Relaxed structures: Im-3m Fe(100) on Fm-3m Co2FeGa(100)

2 cells of Fe(100) on 1 of Co2FeGa(100), with [011] along [011]; the film is strained by −1.0% and −1.0% in the plane and +1.1% along its normal. The learned potential PET-MAD placed the film on the substrate, for up to three pairs of terminations. DFT then relaxed up to 6 Å on each side of the interface, with the rest of the substrate held and the rest of the film rigid, and the same atoms of each slab alone.

The interface (Co10Fe23Ga5), relaxed in r2SCAN+rVV10:
38
Lattice="3.9973 0 0 0 3.9973 0 0 0 40.32" pbc="T T F"
Co 1.999 0 7.329
Co 0 1.999 7.329
Fe 0 0 8.742
Ga 1.999 1.999 8.742
Co 1.999 0 10.155
Co 0 1.999 10.155
Ga 0 0 11.568
Fe 1.999 1.999 11.568
Co 1.999 0 12.982
Co 0 1.999 12.982
Fe 0 0 14.395
Ga 1.999 1.999 14.395
Co 1.998 0 15.805
Co 3.997 1.998 15.805
Ga 3.997 0 17.21
Fe 1.997 1.998 17.208
Co 1.998 0 18.632
Co 3.995 1.998 18.632
Fe 3.996 0 20.034
Ga 1.996 1.998 20.016
Fe 1.996 0 21.531
Fe 3.994 1.998 21.531
Fe 1.996 1.998 22.933
Fe 3.994 3.997 22.945
Fe 3.994 1.998 24.373
Fe 1.995 3.997 24.373
Fe 1.995 1.998 25.837
Fe 3.994 3.997 25.837
Fe 3.994 1.998 27.264
Fe 1.995 3.997 27.264
Fe 1.995 1.998 28.707
Fe 3.994 3.997 28.707
Fe 3.994 1.998 30.151
Fe 1.995 3.997 30.151
Fe 1.995 1.998 31.594
Fe 3.994 3.997 31.594
Fe 3.994 1.998 33.037
Fe 1.995 3.997 33.037

The strained slab of Im-3m Fe(100) alone (Fe18), relaxed in r2SCAN+rVV10:
18
Lattice="3.9973 0 0 0 3.9973 0 0 0 25.6" pbc="T T F"
Fe 3.995 1.997 7.043
Fe 1.996 3.996 7.043
Fe 1.996 1.998 8.44
Fe 3.995 3.997 8.44
Fe 3.995 1.998 9.9
Fe 1.996 3.997 9.9
Fe 1.996 1.998 11.36
Fe 3.995 3.997 11.36
Fe 3.995 1.998 12.8
Fe 1.996 3.997 12.8
Fe 1.996 1.998 14.243
Fe 3.995 3.997 14.243
Fe 3.995 1.998 15.686
Fe 1.996 3.997 15.686
Fe 1.996 1.998 17.129
Fe 3.995 3.997 17.129
Fe 3.995 1.998 18.573
Fe 1.996 3.997 18.573
